Relaxed surfaces of CaGe2O5 (Pbcn)

Miller indices refer to the conventional cell with roughly a = 13.7 Å, b = 5.4 Å, c = 9.6 Å. A slab's termination, or an adsorbate's site, needn't be the most stable one. Unless it was free, the lattice is the bulk crystal's, which may come from another functional.

A (100) slab (8 Ca, 16 Ge and 40 O atoms), relaxed in r2SCAN:
64
Lattice="5.3421 0 0 0 9.6727 0 0 0 26.5097" pbc="T T F"
O 0.314 1.63 7.562
O 5.028 6.467 7.562
O 2.924 1.109 7.726
O 3.86 3.813 7.728
O 2.418 5.946 7.726
O 1.482 8.649 7.728
Ca 1.469 3.754 7.942
Ca 3.873 8.591 7.942
Ge 4.173 2.183 8.351
Ge 1.169 7.02 8.351
Ge 1.404 0.582 8.765
Ge 3.938 5.419 8.765
O 0.146 4.737 9.555
O 5.196 9.573 9.555
O 1.49 2.202 9.674
O 3.852 7.038 9.674
O 4.144 2.247 10.104
O 2.815 4.695 10.094
O 1.198 7.083 10.104
O 2.527 9.532 10.094
Ge 4.059 0.562 10.864
Ge 1.283 5.398 10.864
Ge 1.452 2.146 11.402
Ge 3.89 6.982 11.402
O 1.203 3.801 11.937
O 4.139 8.638 11.937
O 0.158 1.108 12.021
O 5.184 5.944 12.021
Ca 4.024 3.822 12.059
Ca 1.318 8.659 12.059
O 2.912 1.461 12.187
O 2.43 6.297 12.187
O 2.912 3.375 14.322
O 2.43 8.212 14.322
Ca 4.024 1.014 14.451
O 0.158 3.728 14.489
Ca 1.318 5.85 14.451
O 5.184 8.565 14.489
O 1.203 1.035 14.573
O 4.139 5.871 14.573
Ge 1.452 2.69 15.108
Ge 3.89 7.527 15.108
Ge 4.059 4.274 15.646
Ge 1.283 9.111 15.646
O 2.815 0.141 16.416
O 4.144 2.59 16.406
O 2.527 4.977 16.416
O 1.198 7.426 16.406
O 1.49 2.635 16.836
O 3.852 7.471 16.836
O 0.146 0.099 16.954
O 5.196 4.936 16.954
Ge 1.404 4.254 17.745
Ge 3.938 9.09 17.745
Ge 4.173 2.653 18.159
Ge 1.169 7.489 18.159
Ca 1.469 1.082 18.568
Ca 3.873 5.918 18.568
O 3.86 1.023 18.782
O 2.924 3.727 18.784
O 1.482 5.86 18.782
O 2.418 8.563 18.784
O 0.314 3.206 18.948
O 5.028 8.042 18.948

A (110) slab (24 Ca, 48 Ge and 120 O atoms), relaxed in r2SCAN with the first 74 atoms held:
192
Lattice="9.6727 0 0 0 14.6369 0 0 0 29.4934" pbc="T T F"
O 3.354 4.323 11.768
O 1.483 11.641 11.768
O 8.615 1.64 12.031
Ca 3.798 1.865 12.007
O 4.959 6.352 12.036
O 5.894 8.958 12.031
Ca 1.038 9.183 12.007
O 9.55 13.671 12.036
O 0.123 6.177 12.484
O 4.713 13.495 12.484
Ca 1.038 3.973 12.833
Ca 3.798 11.291 12.833
O 5.932 1.325 13.019
O 5.894 4.121 13.004
Ge 7.544 4.749 12.963
O 8.577 8.644 13.019
O 8.615 11.44 13.004
Ge 6.965 12.067 12.963
O 1.096 1.207 13.32
Ge 4.309 5.148 13.291
O 3.74 8.526 13.32
Ge 0.527 12.466 13.291
O 2.632 5.854 13.627
O 7.468 6.353 13.635
O 2.205 13.172 13.627
O 7.041 13.672 13.635
O 8.577 3.681 13.942
O 5.932 11 13.942
Ge 9.145 7.059 13.971
Ge 5.364 14.377 13.971
O 3.74 3.563 14.243
O 1.096 10.882 14.243
Ge 2.128 0.14 14.299
O 3.779 0.767 14.258
Ge 2.708 7.458 14.299
O 1.058 8.085 14.258
Ca 8.635 0.915 14.429
Ca 5.874 8.234 14.429
O 4.959 6.03 14.779
O 9.55 13.348 14.779
O 1.058 3.248 15.231
O 0.123 5.854 15.226
O 3.779 10.567 15.231
O 4.713 13.173 15.226
Ca 5.874 3.023 15.255
Ca 8.635 10.342 15.255
O 6.319 0.566 15.495
O 8.19 7.884 15.495
Ge 2.708 3.681 15.687
Ge 9.145 4.197 15.718
Ge 2.128 10.999 15.687
Ge 5.364 11.515 15.718
O 1.483 0.383 15.961
O 7.468 4.943 15.951
O 3.354 7.701 15.961
O 7.041 12.261 15.951
O 8.19 2.556 16.275
O 2.632 5.314 16.285
O 6.319 9.874 16.275
O 2.205 12.633 16.285
Ge 4.309 6.06 16.518
Ge 7.544 6.576 16.548
Ge 0.527 13.379 16.518
Ge 6.965 13.895 16.548
O 3.354 2.373 16.741
O 1.483 9.691 16.741
O 4.959 4.403 17.01
O 5.894 7.009 17.005
Ca 1.038 7.234 16.98
O 9.55 11.721 17.01
O 8.615 14.327 17.005
Ca 3.798 14.552 16.98
O 0.123 4.227 17.457
O 4.713 11.546 17.457
O 8.812 6.185 6.552
O 5.697 13.503 6.552
O 5.9 6.433 7.638
O 8.609 13.752 7.638
Ca 0.784 5.359 7.818
Ge 7.707 6.637 7.758
Ca 4.053 12.677 7.818
Ge 6.802 13.955 7.758
O 1.765 0.589 8.132
O 3.071 7.908 8.132
O 6.695 1.01 8.242
O 0.771 3.171 8.247
O 7.814 8.329 8.242
O 4.065 10.489 8.247
O 6.055 3.468 8.512
O 8.454 10.787 8.512
Ge 4.523 7.008 8.562
Ge 0.314 14.326 8.562
O 8.38 5.476 9.028
O 6.129 12.795 9.028
Ge 5.352 1.944 9.096
Ge 1.886 2.155 9.109
O 3.595 2.553 9.133
Ca 8.241 2.896 9.066
Ge 9.157 9.262 9.096
Ge 2.95 9.473 9.109
O 1.241 9.871 9.133
Ca 6.268 10.215 9.066
O 3.833 5.519 9.278
O 1.003 12.837 9.278
O 9.33 0.691 9.829
O 5.179 8.009 9.829
O 4.683 0.418 10.035
O 0.154 7.736 10.035
O 1.083 5.19 10.224
O 3.754 12.508 10.224
Ca 6.016 4.884 10.292
Ca 8.493 12.202 10.292
O 6.273 2.417 10.676
Ge 2.727 5.61 10.697
Ge 9.14 6.131 10.694
O 8.236 9.735 10.676
Ge 2.109 12.929 10.697
Ge 5.369 13.449 10.694
O 1.433 2.283 10.888
O 7.477 6.892 10.93
O 3.403 9.601 10.888
O 7.032 14.211 10.93
O 2.683 7.281 11.159
O 2.153 14.599 11.159
O 8.206 4.493 11.333
O 6.303 11.812 11.333
Ge 0.503 0.729 11.543
Ge 4.334 8.047 11.543
Ge 7.004 1.143 11.635
Ge 7.505 8.462 11.635
Ca 1.232 2.162 18.019
O 5.936 2.161 18.022
Ge 7.623 2.684 17.962
O 8.51 6.603 18.044
Ca 3.604 9.48 18.019
O 8.573 9.479 18.022
Ge 6.886 10.003 17.962
O 5.999 13.922 18.044
Ge 4.342 3.204 18.251
O 3.651 6.696 18.305
Ge 0.494 10.522 18.251
O 1.185 14.014 18.305
O 2.643 3.897 18.578
O 2.193 11.215 18.578
O 8.806 1.729 18.844
O 5.703 9.047 18.844
O 7.573 4.134 19.023
Ge 9.206 5.071 18.97
O 6.936 11.453 19.023
Ge 5.303 12.39 18.97
O 1.075 6.128 19.213
O 3.762 13.446 19.213
Ge 2.752 5.494 19.252
Ge 2.084 12.812 19.252
O 3.793 1.741 19.362
O 1.043 9.059 19.362
O 4.861 4.467 19.49
Ca 5.708 6.744 19.541
O 9.648 11.785 19.49
Ca 8.801 14.063 19.541
O 0.4 3.753 20.003
O 4.436 11.072 20.003
Ca 5.916 0.878 20.499
Ca 8.593 8.197 20.499
O 8.351 5.799 20.61
O 6.158 13.117 20.61
O 1.238 1.413 20.766
Ge 9.273 2.284 20.774
O 3.598 8.732 20.766
Ge 5.236 9.602 20.774
Ge 2.986 1.627 20.988
O 3.154 5.565 20.991
Ge 1.851 8.946 20.988
O 1.682 12.883 20.991
O 8.17 0.981 21.117
O 6.339 8.3 21.117
Ge 4.571 4.247 21.237
Ge 7.282 4.367 21.218
Ge 0.265 11.566 21.237
Ge 7.227 11.686 21.218
O 6.028 3.032 21.266
O 8.481 10.35 21.266
O 3.919 0.367 21.707
Ca 0.879 5.434 21.67
O 5.888 5.429 21.734
O 0.917 7.685 21.707
O 8.621 12.747 21.734
Ca 3.957 12.753 21.67
O 3.301 3.151 21.863
O 1.535 10.469 21.863
O 8.637 3.552 22.047
O 5.872 10.87 22.047

A (013) slab (32 Ca, 64 Ge and 160 O atoms), relaxed in r2SCAN with the first 96 atoms held:
256
Lattice="13.6272 0 0 0 18.719 0 0 0 25.7325" pbc="T T F"
O 10.571 6.379 10.777
O 1.069 13.169 10.815
O 9.986 1.783 10.934
O 8.146 14.198 10.939
Ge 11.725 1.709 10.978
Ca 12.495 4.939 10.977
O 7.882 9.916 11.036
O 9.986 11.292 11.024
Ca 12.495 14.358 11.012
O 9.87 16.15 11.025
Ge 11.234 17.396 11.018
O 8.146 5.078 11.084
Ge 11.234 8.092 11.051
Ge 11.725 11.287 11.11
O 8.079 0.003 11.154
O 12.362 9.64 11.321
O 5.548 5.944 11.651
O 1.265 15.58 11.818
O 3.173 4.291 11.948
Ge 4.912 4.296 11.862
O 1.069 5.668 11.936
Ge 4.42 7.491 11.921
O 1.333 10.505 11.888
O 3.057 18.152 11.947
Ca 5.681 1.226 11.96
O 1.333 1.385 12.033
Ca 5.681 10.644 11.995
O 3.173 13.8 12.038
Ge 4.912 13.874 11.994
Ge 4.42 16.906 11.954
O 7.882 2.414 12.158
O 9.87 8.666 12.157
O 3.757 9.204 12.195
O 5.745 15.456 12.195
O 10.454 4.07 12.314
O 12.295 16.485 12.319
Ge 9.207 0.964 12.398
Ge 8.715 3.996 12.358
Ca 7.946 7.226 12.357
Ge 9.207 10.378 12.432
O 12.558 12.202 12.417
O 10.454 13.579 12.404
Ca 7.946 16.644 12.393
O 10.571 18.437 12.406
O 12.362 2.29 12.535
O 12.295 7.365 12.464
Ge 8.715 13.574 12.49
O 8.079 11.926 12.702
O 1.265 8.23 13.031
Ge 1.902 6.582 13.242
O 5.548 17.867 13.198
Ge 2.393 0.474 13.334
O 3.757 1.72 13.327
Ca 1.132 3.512 13.34
O 3.641 6.578 13.328
O 5.745 7.954 13.316
Ge 2.393 9.778 13.301
O 5.481 12.792 13.269
O 5.481 3.672 13.413
Ca 1.132 12.931 13.376
O 3.641 16.087 13.419
Ge 1.902 16.16 13.374
O 12.558 4.701 13.538
O 10.571 10.953 13.538
O 3.057 11.491 13.575
O 1.069 17.743 13.575
O 8.146 0.053 13.7
Ge 11.725 6.283 13.738
O 9.986 6.357 13.694
Ca 12.495 9.512 13.737
Ca 12.495 0.212 13.773
O 9.87 2.004 13.786
Ge 11.234 3.25 13.778
O 8.146 9.651 13.844
Ge 11.234 12.665 13.812
O 7.882 14.489 13.797
O 9.986 15.866 13.784
O 8.079 4.577 13.915
Ge 11.725 15.861 13.87
O 12.362 14.213 14.082
O 5.548 10.517 14.411
O 1.265 1.434 14.578
Ge 4.912 8.869 14.623
O 1.333 15.079 14.649
Ge 4.42 2.761 14.715
O 3.057 4.007 14.707
Ca 5.681 5.799 14.72
O 3.173 8.864 14.708
O 1.069 10.241 14.696
Ge 4.42 12.065 14.681
O 1.333 5.959 14.793
Ca 5.681 15.218 14.756
O 3.173 18.374 14.799
Ge 4.912 18.447 14.754
O 7.882 6.987 14.918
O 3.757 13.778 14.955
O 2.834 15.513 6.753
O 2.942 6.177 6.913
O 11.503 16.87 7.038
O 2.223 11.444 7.083
O 2.181 2.122 7.196
O 11.068 2.439 7.229
O 1.154 17.887 7.247
O 1.093 8.552 7.285
O 10.925 11.831 7.26
Ca 10.659 0.254 7.388
Ca 10.413 9.587 7.41
Ca 1.779 13.656 7.385
O 10.545 7.276 7.488
O 5.219 3.411 7.668
Ca 1.832 4.272 7.699
Ca 5.173 5.727 7.737
O 5.463 7.906 7.823
O 12.847 14.225 7.775
O 5.543 17.227 7.818
Ge 1.867 0.638 7.921
Ge 1.842 10.047 7.937
Ge 2.321 16.648 7.882
Ge 2.212 7.314 7.953
O 5.486 13.031 7.977
Ca 6.199 15.184 8.045
O 8.499 0.683 8.205
O 8.378 9.982 8.237
Ge 11.99 15.812 8.234
Ca 7.385 2.712 8.329
Ge 11.547 13.023 8.253
O 7.214 5.078 8.357
O 8.201 14.168 8.404
Ge 11.121 3.588 8.459
O 12.12 5.084 8.504
O 3.185 18.182 8.596
O 3.08 8.836 8.697
Ge 11.32 6.652 8.849
O 9.552 4.247 8.915
Ca 7.448 12.039 8.869
O 5.582 1.245 8.99
O 10.734 14.563 8.962
Ge 5.039 18.289 9.018
O 1.378 6.239 9.127
Ge 5.02 8.964 9.05
O 5.482 10.667 9.081
Ge 4.541 2.88 9.16
Ge 4.47 12.373 9.223
O 3.129 13.667 9.179
O 1.501 15.79 9.224
O 8.025 16.654 9.229
O 3.522 4.539 9.266
O 0.821 10.475 9.334
O 0.921 0.921 9.4
Ge 8.41 5.609 9.441
O 10.436 18.136 9.498
Ge 8.658 18.31 9.538
O 10.397 8.943 9.613
Ge 8.614 9.057 9.68
Ge 8.979 15.154 9.651
O 12.152 2.922 9.789
O 8.129 7.346 9.836
O 12.565 7.514 9.765
O 12.212 12.364 9.758
O 12.485 16.384 9.824
O 3.357 1.847 10.004
O 3.313 11.249 10.051
O 1.146 3.747 10.213
Ge 1.712 2.095 10.482
Ge 1.673 11.539 10.529
O 3.78 15.899 10.548
O 5.577 3.235 10.626
Ge 2.381 5.274 10.556
Ge 2.443 14.694 10.562
O 5.459 8.408 10.657
O 5.499 12.84 10.666
O 5.386 17.926 10.708
O 3.076 6.948 10.794
Ca 0.807 8.368 10.767
Ca 0.845 17.653 10.828
O 12.512 0.112 10.903
O 5.698 1.326 14.83
Ca 7.659 2.504 14.905
O 9.889 13.209 14.938
O 12.199 2.231 15.025
Ca 7.621 11.789 14.966
O 12.312 7.317 15.067
O 12.273 11.749 15.075
O 12.391 16.921 15.107
O 10.594 4.258 15.184
Ge 9.257 5.463 15.171
Ge 8.487 8.618 15.203
Ge 9.194 14.883 15.177
Ge 8.526 18.062 15.25
O 7.96 16.41 15.519
O 10.127 8.908 15.681
O 10.171 18.309 15.728
O 5.671 3.772 15.908
O 1.315 12.811 15.897
O 5.339 17.235 15.943
O 5.399 7.793 15.974
O 5.752 12.643 15.967
Ge 2.165 5.003 16.082
Ge 1.801 11.1 16.052
O 3.583 11.214 16.119
Ge 1.845 1.846 16.194
O 3.623 2.02 16.235
O 7.735 0.517 16.332
Ge 1.597 14.547 16.291
O 7.634 9.681 16.399
O 1.212 3.503 16.504
O 8.314 4.366 16.508
Ge 11.284 7.783 16.509
O 10.335 15.618 16.467
O 9.943 6.49 16.553
O 8.192 13.918 16.606
Ge 11.354 17.276 16.573
O 12.395 0.193 16.743
Ge 11.853 1.868 16.714
O 12.296 9.49 16.652
Ge 11.833 11.193 16.682
O 3.92 5.594 16.77
O 2.738 15.91 16.817
Ca 0.634 8.118 16.863
Ge 4.506 13.505 16.883
O 9.894 11.321 17.035
O 9.999 1.975 17.136
O 5.307 15.073 17.229
O 1.387 5.989 17.328
Ge 4.308 16.569 17.274
O 0.401 15.079 17.375
Ca 0.572 17.445 17.403
O 1.685 0.754 17.527
Ge 5.176 4.345 17.499
Ge 4.734 7.134 17.479
O 1.564 10.175 17.495
Ca 13.012 4.973 17.688
Ge 8.681 0.8 17.812
O 12.299 7.126 17.756
Ge 8.655 10.11 17.796
Ge 9.026 12.843 17.78
O 12.356 2.93 17.915
Ge 9.134 3.509 17.85
O 12.277 12.25 17.91
O 6.033 5.932 17.958
Ca 11.987 14.43 17.996
Ca 8.646 15.885 18.033
O 12.033 16.745 18.065
O 3.731 12.88 18.245
Ca 3.846 1.184 18.344
Ca 8.593 6.501 18.348
Ca 3.599 10.569 18.323
O 7.906 11.605 18.447
O 7.968 2.27 18.486
O 4.112 8.325 18.473
O 4.255 17.718 18.503
O 8.995 18.034 18.537
O 9.036 8.713 18.65
O 4.689 3.287 18.694
O 9.756 13.98 18.819
O 9.647 4.644 18.98

A (001) slab (16 Ca, 32 Ge and 80 O atoms), relaxed in r2SCAN with the first 72 atoms held:
128
Lattice="5.3421 0 0 0 13.6272 0 0 0 34.6113" pbc="T T F"
Ge 3.974 2.393 11.942
Ge 1.303 4.42 11.942
O 2.431 9.87 12.346
O 5.102 10.571 12.346
O 0.24 3.057 12.592
O 2.911 3.757 12.592
Ge 4.039 9.207 12.997
Ge 1.368 11.234 12.997
Ca 1.37 1.132 13.507
O 3.867 1.333 13.527
O 1.196 5.481 13.527
Ca 4.041 5.681 13.507
O 0.162 8.079 13.565
O 2.833 12.362 13.565
O 2.922 7.882 13.952
O 0.251 12.558 13.952
Ge 1.463 8.715 14.598
Ge 4.134 11.725 14.598
O 4.094 9.986 14.674
O 1.423 10.454 14.674
O 1.423 3.173 15.101
O 4.094 3.641 15.101
Ge 4.134 1.902 15.177
Ge 1.463 4.912 15.177
O 0.251 1.069 15.823
O 2.922 5.745 15.823
O 2.833 1.265 16.21
O 0.162 5.548 16.21
O 1.196 8.146 16.248
O 3.867 12.295 16.248
Ca 4.041 7.946 16.268
Ca 1.37 12.495 16.268
Ge 1.368 2.393 16.778
Ge 4.039 4.42 16.778
O 2.911 9.87 17.183
O 0.24 10.571 17.183
O 5.102 3.057 17.429
O 2.431 3.757 17.429
Ge 1.303 9.207 17.833
Ge 3.974 11.234 17.833
Ca 3.972 1.132 18.344
Ca 1.301 5.681 18.344
O 1.475 1.333 18.363
O 4.146 5.481 18.363
O 5.18 8.079 18.402
O 2.509 12.362 18.402
O 2.42 7.882 18.788
O 5.092 12.558 18.788
Ge 3.879 8.715 19.434
Ge 1.208 11.725 19.434
O 1.248 9.986 19.51
O 3.919 10.454 19.51
O 3.919 3.173 19.937
O 1.248 3.641 19.937
Ge 1.208 1.902 20.014
Ge 3.879 4.912 20.014
O 5.092 1.069 20.659
O 2.42 5.745 20.659
O 2.509 1.265 21.046
O 5.18 5.548 21.046
Ca 1.301 7.946 21.104
O 4.146 8.146 21.084
O 1.475 12.295 21.084
Ca 3.972 12.495 21.104
Ge 3.974 2.393 21.615
Ge 1.303 4.42 21.615
O 2.431 9.87 22.019
O 5.102 10.571 22.019
O 0.24 3.057 22.265
O 2.911 3.757 22.265
Ge 4.039 9.207 22.669
Ge 1.368 11.234 22.669
O 1.894 9.787 7.115
O 4.565 10.654 7.115
Ge 0.394 9.646 8.021
Ge 3.065 10.794 8.021
O 4.955 8.109 8.445
O 2.284 12.332 8.445
O 1.475 1.268 8.768
O 4.146 5.546 8.768
Ca 3.765 0.986 8.93
Ca 1.094 5.827 8.93
O 2.124 7.747 9.396
O 4.795 12.694 9.396
O 3.514 10.153 9.584
O 0.843 10.288 9.584
Ge 3.674 8.403 9.701
Ge 1.003 12.038 9.701
O 3.95 3.156 10.224
O 1.279 3.657 10.224
Ge 1.194 1.899 10.328
Ge 3.865 4.915 10.328
O 5.107 1.093 11.099
O 2.436 5.721 11.099
O 2.525 1.28 11.384
O 5.196 5.534 11.384
O 4.222 8.138 11.372
O 1.551 12.303 11.372
Ca 1.302 7.831 11.568
Ca 3.973 12.61 11.568
Ca 1.369 1.017 23.043
Ca 4.04 5.796 23.043
O 3.791 1.324 23.24
O 1.12 5.489 23.24
O 0.146 8.094 23.228
O 2.817 12.347 23.228
O 2.906 7.907 23.513
O 0.235 12.534 23.513
Ge 1.477 8.712 24.283
Ge 4.148 11.728 24.283
O 4.063 9.97 24.388
O 1.392 10.471 24.388
Ge 4.339 1.589 24.91
Ge 1.668 5.224 24.91
O 4.499 3.339 25.027
O 1.828 3.474 25.027
O 0.547 0.933 25.215
O 3.219 5.881 25.215
Ca 4.248 7.8 25.682
Ca 1.577 12.641 25.682
O 1.197 8.082 25.843
O 3.868 12.359 25.843
O 3.058 1.295 26.167
O 0.387 5.519 26.167
Ge 2.277 2.833 26.591
Ge 4.948 3.981 26.591
O 0.777 2.973 27.497
O 3.448 3.841 27.497

A (011) slab (24 Ca, 48 Ge and 120 O atoms), relaxed in r2SCAN with the first 82 atoms held:
192
Lattice="11.0498 0 0 0 13.6272 0 0 0 29.3506" pbc="T T F"
O 9.99 7.882 11.84
O 1.864 12.295 11.802
O 10.372 12.362 11.949
Ge 2.93 1.902 12.085
O 5.893 3.057 12.067
O 2.977 3.641 12.157
O 0.583 9.87 12.186
Ge 8.332 1.902 12.309
O 8.418 3.641 12.31
O 3.351 9.986 12.364
Ge 3.437 11.725 12.366
O 0.136 3.757 12.488
O 8.792 9.986 12.517
O 5.876 10.571 12.607
Ge 8.839 11.725 12.589
O 1.397 1.265 12.725
O 1.779 5.745 12.835
O 9.905 1.333 12.873
O 6.766 5.548 13.008
Ca 4.347 5.681 12.974
Ca 9.838 5.681 13.035
O 4.245 1.333 13.117
Ge 4.793 9.207 13.223
O 7.061 1.069 13.273
Ge 10.287 9.207 13.28
Ge 0.191 2.393 13.733
O 3.417 7.882 13.739
Ge 5.685 2.393 13.789
O 6.232 8.146 13.895
O 3.712 12.362 14.004
Ca 0.639 12.495 13.978
Ca 6.131 12.495 14.038
O 0.572 8.146 14.14
O 8.699 12.558 14.178
O 9.081 8.079 14.287
O 4.602 3.757 14.406
Ge 1.639 4.912 14.424
O 1.686 3.173 14.495
O 10.342 10.571 14.524
O 7.126 3.173 14.649
Ge 7.04 4.912 14.647
Ge 2.146 8.715 14.704
O 2.06 10.454 14.702
O 9.894 3.057 14.826
Ge 7.548 8.715 14.927
O 4.585 9.87 14.945
O 7.5 10.454 14.855
O 0.106 5.548 15.064
O 0.487 1.069 15.173
O 8.614 5.481 15.211
Ca 3.056 1.132 15.312
O 5.474 1.265 15.347
Ca 8.547 1.132 15.373
O 2.954 5.481 15.455
O 5.77 5.745 15.611
Ge 3.502 11.234 15.561
Ge 8.995 11.234 15.618
Ge 4.393 4.42 16.128
Ge 9.95 4.42 16.071
O 2.125 12.558 16.077
O 4.941 12.295 16.234
Ca 10.398 7.946 16.316
O 2.421 8.079 16.342
Ca 4.839 7.946 16.377
O 7.408 7.882 16.516
O 10.331 12.295 16.478
O 7.789 12.362 16.625
O 3.31 3.057 16.744
Ge 0.347 1.902 16.762
O 0.395 3.641 16.834
O 9.051 9.87 16.863
Ge 5.749 1.902 16.985
O 5.835 3.641 16.987
O 0.769 9.986 17.04
Ge 0.855 11.725 17.042
O 8.603 3.757 17.164
O 6.209 9.986 17.193
O 3.293 10.571 17.283
Ge 6.256 11.725 17.265
O 9.864 1.265 17.402
O 7.323 1.333 17.549
O 10.246 5.745 17.511
O 10.99 10.035 7.442
O 2.867 10.05 7.627
Ca 7.54 13.063 7.75
O 8.126 10.282 7.762
O 1.851 1.972 7.888
O 0.74 4.624 7.883
O 7.471 1.533 8.193
O 4.343 5.458 8.207
O 8.9 5.648 8.239
O 9.641 12.61 8.222
Ca 2.134 6.289 8.282
Ge 9.751 10.946 8.264
O 4.305 0.488 8.356
Ge 1.416 9.835 8.427
O 10.263 1.827 8.471
Ge 0.525 3.061 8.514
Ca 6.717 5.647 8.535
O 6.124 8.031 8.847
Ge 3.19 1.661 8.928
Ca 3.848 11.975 8.872
Ge 7.485 9.171 8.964
Ge 8.576 2.447 9.183
O 8.85 8.083 9.313
O 6.278 12.36 9.374
O 4.285 2.946 9.511
O 0.747 8.41 9.484
O 3.197 7.93 9.62
O 1.433 11.223 9.585
O 7.151 3.604 9.738
Ge 4.162 4.68 9.737
Ge 9.567 5.333 9.776
O 9.753 3.605 9.921
O 4.825 10.279 9.907
Ca 5.942 1.13 10.038
Ge 4.726 8.56 9.983
O 10.057 10.427 10.048
O 1.214 3.033 10.201
Ge 10.207 8.626 10.254
O 2.637 5.396 10.357
O 7.27 9.886 10.505
O 2.829 0.984 10.558
O 8.441 1.299 10.649
O 0.04 5.744 10.682
Ca 11.004 1.079 10.788
O 5.461 5.342 10.756
O 8.209 5.828 10.938
Ge 6.133 11.344 10.883
Ge 0.546 11.268 11.122
O 4.621 12.471 11.306
Ge 1.392 4.439 11.362
Ge 6.988 4.384 11.43
Ca 2.019 7.816 11.605
O 5.088 8.023 11.657
O 7.445 12.362 11.769
Ca 7.426 7.874 11.901
Ca 1.761 5.753 17.449
O 1.742 1.265 17.581
O 4.099 5.604 17.693
Ca 7.167 5.811 17.746
Ge 2.199 9.243 17.92
O 4.565 1.156 18.045
Ge 7.794 9.188 17.988
Ge 8.64 2.359 18.229
O 0.977 7.799 18.412
Ge 3.053 2.283 18.468
O 3.725 8.285 18.594
Ca 9.232 12.549 18.563
O 9.146 7.883 18.669
O 0.745 12.328 18.702
O 1.916 3.741 18.845
O 6.357 12.643 18.792
O 6.549 8.232 18.994
Ge 10.029 5.001 19.097
O 7.972 10.595 19.15
O 10.179 3.2 19.302
Ca 3.244 12.497 19.313
O 4.362 3.348 19.443
Ge 4.46 5.067 19.368
O 10.484 10.022 19.43
Ge 10.669 8.295 19.575
Ge 5.024 8.947 19.613
O 2.035 10.023 19.612
O 5.99 5.697 19.731
O 7.754 2.404 19.765
O 4.901 10.681 19.84
O 8.439 5.217 19.866
O 2.908 1.267 19.977
O 0.336 5.544 20.038
Ge 0.611 11.18 20.167
Ge 1.701 4.456 20.387
Ge 5.996 11.966 20.423
Ca 5.339 1.652 20.479
O 3.062 5.596 20.504
Ca 2.469 7.981 20.815
Ge 8.662 10.566 20.836
Ge 7.771 3.792 20.923
O 9.973 11.8 20.88
O 4.881 13.139 20.995
O 10.595 1.017 21.128
Ge 10.485 2.681 21.086
Ca 7.052 7.338 21.068
O 0.286 7.98 21.111
O 4.843 8.169 21.143
O 1.715 12.094 21.157
O 8.446 9.003 21.467
O 7.336 11.655 21.463
Ca 1.646 0.564 21.601
O 1.061 3.345 21.589
O 6.32 3.577 21.724
O 9.246 3.592 21.908
